Relaxed point defects in Ga27As26N (P1)

Each is one defect in a periodic cell, named by the atoms that it adds and removes. Nearby atoms may have rearranged, and its site needn't be the most stable one. Unless it was free, the lattice is the bulk crystal's, which may come from another functional.

Nb in place of one Ga atom (As52Ga53N2Nb, charge +1, atomic moments summing to 0.8 μB), relaxed in HSE06:
108
Lattice="-13.7637 0.0011 0.0001 -5.7343 13.1321 0.0014 -1.1463 -5.314 -13.2642" pbc="T T T"
As -13.782 5.417 -12.869
As -6.887 5.428 -12.882
Ga -18.343 4.658 -12.77
Ga -11.469 4.67 -12.779
As -4.579 2.245 -12.388
As -11.463 2.259 -12.39
Ga -16.041 1.429 -12.26
Ga -9.182 1.424 -12.268
As -16.062 -0.951 -11.764
As -9.177 -0.957 -11.765
Ga -6.851 -1.755 -11.739
Ga -13.741 -1.748 -11.743
As -13.775 -4.172 -11.426
As -6.897 -4.176 -11.428
Ga -17.205 8.191 -11.324
Ga -10.316 8.222 -11.314
As -17.194 5.768 -10.922
As -10.323 5.79 -10.93
Ga -14.933 4.887 -10.766
Ga -8.051 4.958 -10.786
As -8.065 2.515 -10.351
Ga -12.616 1.726 -10.309
Ga -5.735 1.732 -10.299
As -14.935 2.456 -10.349
As -12.651 -0.659 -9.835
As -5.748 -0.661 -9.84
Ga -10.258 -1.375 -9.556
Ga -3.317 -1.298 -9.513
As -3.425 -3.786 -9.449
As -16.051 9.296 -9.445
Ga -13.776 8.416 -9.337
Ga -6.895 8.445 -9.329
As -13.754 5.997 -8.954
As -6.857 6.019 -8.959
Ga -18.312 5.198 -8.836
Ga -11.434 5.224 -8.844
As -4.526 2.761 -8.455
As -11.368 2.759 -8.449
Ga -16.066 1.662 -8.278
Nb -9.106 1.553 -8.226
N -9.237 -0.458 -7.974
N -2.326 -0.368 -7.983
Ga -7.199 -1.113 -7.878
Ga -14.147 -1.036 -7.882
As -19.578 9.643 -7.514
As -12.692 9.598 -7.51
Ga -17.267 8.791 -7.399
Ga -10.354 8.809 -7.403
As -17.232 6.367 -7.004
As -10.359 6.383 -7.002
Ga -14.954 5.489 -6.899
Ga -8.063 5.586 -6.896
As -14.948 3.048 -6.534
As -8.074 3.138 -6.527
Ga -12.624 2.339 -6.376
Ga -5.737 2.335 -6.387
Ga -3.328 -0.789 -6.25
Ga -10.266 -0.855 -6.195
As -12.656 -0.084 -6.133
As -5.76 -0.085 -6.134
As -16.065 9.895 -5.597
As -9.177 9.946 -5.609
Ga -13.799 9.018 -5.423
Ga -6.919 9.052 -5.431
As -13.798 6.603 -5.049
As -6.904 6.641 -5.03
Ga -4.603 5.85 -4.91
Ga -11.486 5.855 -4.904
As -11.476 3.448 -4.53
As -4.591 3.439 -4.534
Ga -16.045 2.638 -4.393
Ga -9.188 2.631 -4.366
As -9.181 0.204 -4.209
As -2.303 0.213 -4.204
Ga -13.748 -0.564 -3.988
Ga -6.859 -0.577 -3.994
As -12.641 10.149 -3.59
As -5.759 10.16 -3.586
Ga -17.217 9.401 -3.474
Ga -10.324 9.416 -3.491
As -17.21 6.98 -3.087
As -10.326 6.993 -3.092
Ga -14.926 6.147 -2.937
Ga -8.048 6.152 -2.934
As -14.922 3.747 -2.519
As -8.029 3.746 -2.523
Ga -12.618 2.95 -2.429
Ga -5.729 2.938 -2.434
Ga -10.322 -0.271 -2.057
Ga -3.439 -0.271 -2.061
As -12.624 0.529 -2.117
As -5.746 0.518 -2.117
As -16.059 10.465 -1.614
As -9.177 10.468 -1.617
Ga -13.764 9.658 -1.479
Ga -6.885 9.66 -1.479
As -13.77 7.253 -1.098
As -6.884 7.251 -1.089
Ga -11.463 6.481 -0.985
Ga -4.578 6.469 -0.98
As -11.467 4.067 -0.585
As -4.587 4.057 -0.585
Ga -9.175 3.253 -0.403
Ga -2.29 3.254 -0.396
As -9.177 0.828 -0.173
As -2.297 0.828 -0.174
Ga -13.764 0.027 -0.01
Ga -6.885 0.011 -0.008

Nb in place of one Ga atom (As52Ga53N2Nb, atomic moments summing to 1.6 μB), relaxed in HSE06:
108
Lattice="-13.7637 0.0011 0.0001 -5.7343 13.1321 0.0014 -1.1463 -5.314 -13.2642" pbc="T T T"
As -13.78 5.42 -12.868
As -6.891 5.434 -12.885
Ga -18.349 4.655 -12.776
Ga -11.465 4.668 -12.771
As -4.581 2.243 -12.392
As -11.464 2.257 -12.391
Ga -16.048 1.432 -12.268
Ga -9.163 1.458 -12.258
As -16.059 -0.949 -11.761
As -9.177 -0.937 -11.754
Ga -13.733 -1.74 -11.733
Ga -6.855 -1.745 -11.729
As -13.775 -4.168 -11.426
As -6.894 -4.17 -11.423
Ga -17.207 8.184 -11.324
Ga -10.313 8.215 -11.309
As -17.202 5.763 -10.924
As -10.316 5.788 -10.924
Ga -14.938 4.887 -10.766
Ga -8.043 4.927 -10.785
As -14.948 2.456 -10.358
As -8.064 2.511 -10.364
Ga -5.758 1.746 -10.306
Ga -12.622 1.752 -10.299
As -5.749 -0.651 -9.832
As -12.638 -0.644 -9.831
Ga -10.242 -1.387 -9.536
Ga -3.323 -1.292 -9.511
As -3.421 -3.784 -9.446
As -16.058 9.292 -9.447
Ga -13.78 8.425 -9.333
Ga -6.892 8.437 -9.326
As -13.766 6.013 -8.96
As -6.863 6.015 -8.96
Ga -18.321 5.189 -8.836
Ga -11.454 5.226 -8.841
As -11.413 2.805 -8.459
As -4.539 2.755 -8.451
Nb -9.184 1.51 -8.251
Ga -16.079 1.672 -8.28
N -9.214 -0.538 -7.956
N -2.326 -0.363 -7.982
Ga -7.202 -1.123 -7.868
Ga -14.142 -1.026 -7.883
As -19.577 9.648 -7.516
As -12.672 9.588 -7.507
Ga -17.267 8.788 -7.396
Ga -10.342 8.792 -7.396
As -17.238 6.363 -7.004
As -10.343 6.373 -7.005
Ga -14.958 5.49 -6.903
Ga -8.056 5.526 -6.894
As -14.96 3.049 -6.528
As -8.072 3.1 -6.528
Ga -12.63 2.357 -6.391
Ga -5.764 2.355 -6.377
Ga -10.243 -0.871 -6.201
Ga -3.33 -0.782 -6.249
As -12.64 -0.075 -6.141
As -5.754 -0.076 -6.134
As -16.063 9.885 -5.59
As -9.17 9.949 -5.608
Ga -13.793 9.014 -5.426
Ga -6.915 9.044 -5.433
As -13.794 6.599 -5.052
As -6.907 6.631 -5.044
Ga -11.48 5.848 -4.913
Ga -4.605 5.844 -4.907
As -11.473 3.443 -4.531
As -4.588 3.435 -4.525
Ga -16.048 2.643 -4.384
Ga -9.164 2.658 -4.396
As -9.179 0.219 -4.213
As -2.295 0.216 -4.203
Ga -13.737 -0.558 -3.999
Ga -6.859 -0.569 -3.999
As -12.638 10.153 -3.593
As -5.754 10.163 -3.592
Ga -17.213 9.397 -3.47
Ga -10.321 9.415 -3.493
As -17.209 6.976 -3.086
As -10.325 6.991 -3.096
Ga -14.923 6.146 -2.939
Ga -8.043 6.148 -2.943
As -14.916 3.747 -2.512
As -8.037 3.745 -2.512
Ga -5.735 2.944 -2.429
Ga -12.61 2.954 -2.431
Ga -10.313 -0.265 -2.066
Ga -3.437 -0.27 -2.062
As -12.618 0.532 -2.12
As -5.746 0.52 -2.114
As -16.055 10.471 -1.615
As -9.177 10.469 -1.615
Ga -13.761 9.66 -1.48
Ga -6.881 9.661 -1.484
As -13.766 7.253 -1.102
As -6.889 7.251 -1.104
Ga -11.458 6.484 -0.985
Ga -4.585 6.471 -0.981
As -11.463 4.069 -0.58
As -4.588 4.058 -0.579
Ga -9.167 3.264 -0.386
Ga -2.29 3.257 -0.392
As -9.178 0.833 -0.171
As -2.297 0.83 -0.172
Ga -13.761 0.029 -0.014
Ga -6.885 0.016 -0.003

Nb in place of one Ga atom (As52Ga53N2Nb, charge -1, atomic moments summing to 0.8 μB), loosely relaxed in HSE06:
108
Lattice="-13.7637 0.0011 0.0001 -5.7343 13.1321 0.0014 -1.1463 -5.314 -13.2642" pbc="T T T"
Ga -14.91 -5.304 -13.258
Ga -8.025 -5.292 -13.248
As -13.769 5.424 -12.862
As -6.905 5.407 -12.861
Ga -18.348 4.663 -12.786
Ga -11.454 4.662 -12.756
As -11.445 2.246 -12.388
As -4.538 2.26 -12.422
Ga -16.008 1.445 -12.273
Ga -9.156 1.408 -12.262
Ga -13.771 -1.754 -11.814
As -16.046 -0.948 -11.821
Ga -6.828 -1.749 -11.692
As -9.185 -0.97 -11.705
As -13.778 -4.176 -11.419
As -6.875 -4.173 -11.409
Ga -17.214 8.162 -11.316
Ga -10.29 8.211 -11.298
As -17.206 5.748 -10.923
As -10.307 5.778 -10.907
Ga -8.061 4.836 -10.757
Ga -14.927 4.914 -10.752
Ga -5.707 1.709 -10.352
Ga -12.588 1.782 -10.265
As -8.051 2.399 -10.343
As -14.923 2.478 -10.348
As -5.551 -0.666 -9.906
As -12.786 -0.633 -9.904
Ga -10.498 -1.422 -9.587
Ga -3.224 -1.305 -9.547
As -16.071 9.275 -9.448
As -9.132 9.339 -9.432
Ga -6.892 8.396 -9.317
Ga -13.739 8.519 -9.275
As -6.869 5.966 -8.955
As -13.762 6.077 -8.955
Ga -11.475 5.207 -8.829
Ga -4.56 5.155 -8.833
As -4.546 2.729 -8.45
As -11.296 2.804 -8.459
Ga -16.073 1.675 -8.283
Nb -9.105 1.212 -8.207
Ga -7.036 -0.625 -7.951
N -9.996 -0.426 -7.972
N -2.298 -0.364 -7.981
Ga -14.149 -1.042 -7.881
As -19.58 9.627 -7.513
As -12.655 9.849 -7.547
Ga -17.274 8.768 -7.394
Ga -10.404 8.842 -7.403
As -17.238 6.346 -7.011
As -10.339 6.397 -7.024
Ga -14.946 5.506 -6.908
Ga -8.078 5.455 -6.895
As -8.075 3.008 -6.52
As -14.942 3.063 -6.539
Ga -12.601 2.373 -6.438
Ga -5.728 2.337 -6.334
Ga -3.238 -0.781 -6.21
Ga -10.508 -0.889 -6.134
As -5.566 -0.064 -6.061
As -12.796 -0.043 -6.066
As -16.074 9.869 -5.586
As -9.147 9.941 -5.616
Ga -13.748 9.087 -5.508
Ga -6.912 9.012 -5.429
As -6.906 6.594 -5.053
As -13.777 6.653 -5.079
Ga -11.472 5.865 -4.931
Ga -4.592 5.856 -4.902
As -11.476 3.452 -4.544
As -4.556 3.461 -4.516
Ga -16.02 2.646 -4.388
Ga -9.175 2.631 -4.386
As -9.191 0.189 -4.251
As -2.287 0.222 -4.141
Ga -6.839 -0.576 -4.033
Ga -13.777 -0.558 -3.91
As -5.756 10.144 -3.581
As -12.628 10.154 -3.603
Ga -17.209 9.384 -3.469
Ga -10.308 9.425 -3.502
As -17.207 6.975 -3.067
As -10.323 6.998 -3.094
Ga -14.904 6.172 -2.966
Ga -8.044 6.14 -2.95
As -8.028 3.735 -2.523
As -14.897 3.765 -2.527
Ga -12.596 2.947 -2.439
Ga -5.724 2.943 -2.439
Ga -10.279 -0.273 -2.076
As -12.588 0.524 -2.083
As -5.776 0.52 -2.111
Ga -3.471 -0.269 -2.041
As -16.048 10.467 -1.619
As -9.179 10.464 -1.607
Ga -13.746 9.672 -1.486
Ga -6.884 9.65 -1.475
As -6.89 7.238 -1.105
As -13.749 7.265 -1.118
Ga -11.445 6.479 -0.982
Ga -4.58 6.461 -0.97
As -4.603 4.049 -0.576
As -11.419 4.054 -0.605
Ga -9.124 3.247 -0.377
Ga -2.302 3.261 -0.419
As -9.176 0.816 -0.16
As -2.297 0.832 -0.173

Nb in place of one Ga atom (As52Ga53N2Nb, charge -2, atomic moments summing to 1.4 μB), loosely relaxed in HSE06:
108
Lattice="-13.7637 0.0011 0.0001 -5.7343 13.1321 0.0014 -1.1463 -5.314 -13.2642" pbc="T T T"
Ga -8.025 -5.288 -13.244
As -13.764 5.425 -12.86
As -6.898 5.422 -12.868
Ga -18.347 4.658 -12.793
Ga -11.447 4.66 -12.745
As -11.433 2.244 -12.382
As -4.549 2.256 -12.419
Ga -16.02 1.448 -12.281
Ga -9.124 1.438 -12.197
Ga -13.778 -1.747 -11.824
As -16.057 -0.946 -11.829
Ga -6.834 -1.742 -11.681
As -9.187 -0.965 -11.717
As -13.775 -4.168 -11.425
As -6.872 -4.171 -11.404
Ga -17.212 8.154 -11.315
Ga -10.29 8.204 -11.291
As -17.205 5.741 -10.928
As -10.285 5.772 -10.901
Ga -8.026 4.827 -10.756
Ga -14.925 4.912 -10.751
As -14.932 2.475 -10.357
Ga -5.733 1.733 -10.343
Ga -12.599 1.776 -10.271
As -8.055 2.434 -10.269
As -5.564 -0.651 -9.893
As -12.794 -0.639 -9.917
Ga -10.503 -1.433 -9.61
Ga -3.238 -1.296 -9.548
As -16.071 9.261 -9.459
As -9.133 9.344 -9.429
Ga -6.884 8.414 -9.318
Ga -13.741 8.51 -9.273
As -6.858 5.994 -8.957
As -13.746 6.065 -8.954
Ga -18.322 5.162 -8.833
Ga -11.456 5.182 -8.826
As -4.542 2.735 -8.45
As -11.323 2.777 -8.457
Ga -16.077 1.681 -8.284
Nb -9.19 1.111 -8.195
N -10.059 -0.561 -7.956
N -2.302 -0.359 -7.982
Ga -14.149 -1.033 -7.881
Ga -7.084 -0.636 -7.947
As -19.571 9.636 -7.511
As -12.652 9.836 -7.544
Ga -17.26 8.778 -7.391
Ga -10.404 8.827 -7.401
As -17.233 6.352 -7.011
As -10.316 6.385 -7.028
Ga -8.042 5.445 -6.888
Ga -14.942 5.507 -6.908
As -8.077 3.017 -6.607
As -14.951 3.065 -6.534
Ga -12.613 2.37 -6.436
Ga -5.752 2.359 -6.346
Ga -3.252 -0.771 -6.212
Ga -10.508 -0.886 -6.113
As -5.579 -0.051 -6.075
As -12.803 -0.044 -6.055
As -16.074 9.866 -5.566
As -9.147 9.946 -5.62
Ga -13.751 9.084 -5.505
Ga -6.905 9.024 -5.427
As -13.766 6.649 -5.078
As -6.897 6.611 -5.045
Ga -11.459 5.856 -4.941
Ga -4.588 5.858 -4.9
As -11.457 3.444 -4.559
Ga -9.139 2.637 -4.465
As -4.563 3.461 -4.518
Ga -16.031 2.649 -4.386
As -9.188 0.195 -4.246
As -2.298 0.224 -4.133
Ga -6.841 -0.568 -4.04
Ga -13.784 -0.551 -3.906
As -12.623 10.158 -3.604
As -5.749 10.151 -3.576
Ga -17.203 9.378 -3.459
Ga -10.304 9.426 -3.503
As -17.203 6.97 -3.058
As -10.316 6.998 -3.1
Ga -14.897 6.17 -2.965
Ga -8.034 6.142 -2.942
As -8.039 3.731 -2.552
Ga -12.582 2.953 -2.454
As -14.891 3.762 -2.528
Ga -5.735 2.948 -2.441
Ga -10.262 -0.253 -2.074
As -12.58 0.533 -2.089
As -5.78 0.523 -2.111
Ga -3.477 -0.267 -2.033
As -16.041 10.479 -1.619
As -9.177 10.463 -1.603
Ga -6.879 9.649 -1.473
Ga -13.742 9.675 -1.487
As -6.898 7.24 -1.084
As -13.738 7.265 -1.119
Ga -11.429 6.482 -0.981
Ga -4.589 6.459 -0.967
As -4.613 4.046 -0.573
As -11.414 4.057 -0.611
Ga -9.108 3.264 -0.394
Ga -2.311 3.262 -0.424
As -9.172 0.83 -0.151
As -2.297 0.833 -0.168
Ga -13.756 0.019 -0.003
